Relaxed crystal structures

Rb2AgHgF6 (I4/mmm), relaxed in r2SCAN:
{"group": "I4/mmm", "cell": {"a": 6.29, "c": 9.1}, "sites": [["Rb", "4d", 0, 0.5, 0.25], ["Ag", "2a", 0, 0, 0], ["Hg", "2b", 0, 0, 0.5], ["F", "4e", 0, 0, 0.2663], ["F", "8h", 0.2364, 0.2364, 0]]}

Rb2CdPdF6 (Fm-3m), relaxed in r2SCAN:
{"group": "Fm-3m", "cell": {"a": 8.737}, "sites": [["Rb", "8c", 0.25, 0.25, 0.25], ["Cd", "4b", 0.5, 0.5, 0.5], ["Pd", "4a", 0, 0, 0], ["F", "24e", 0.2479, 0, 0]]}

Rb2HgPdF6 (I4/m), relaxed in r2SCAN:
{"group": "I4/m", "cell": {"a": 6.221, "c": 8.881}, "sites": [["Rb", "4d", 0, 0.5, 0.25], ["Pd", "2a", 0, 0, 0], ["Hg", "2b", 0, 0, 0.5], ["F", "4e", 0, 0, 0.2431], ["F", "8h", 0.2076, 0.2779, 0]]}
